Relaxed structures from a DFT study of gaseous WH2Cl3; name: trichlorodihydridotungsten

They can include metastable forms and fragments. An ion may have rearranged or come apart. Learned potentials proposed many of the starting structures.

The cation of WH2Cl3 (3 Cl, 2 H and 1 W atoms, charge +1, singlet), relaxed in ωB97X-D3(BJ):
6
pbc="F F F"
W 0.191 0.072 0.072
H -0.579 -0.675 -1.197
H -1.066 -0.979 0.339
Cl 1.949 -1.132 0.366
Cl 0.244 1.696 -1.397
Cl -0.739 1.018 1.817

The anion of WH2Cl3 (3 Cl, 2 H and 1 W atoms, charge -1, triplet), relaxed in ωB97X-D3(BJ):
6
pbc="F F F"
W 0.033 0.019 0.013
H -1.265 -0.547 -0.914
H -0.653 -1.232 0.99
Cl 1.889 -1.357 -0.129
Cl 0.617 1.665 -1.67
Cl -0.621 1.452 1.711
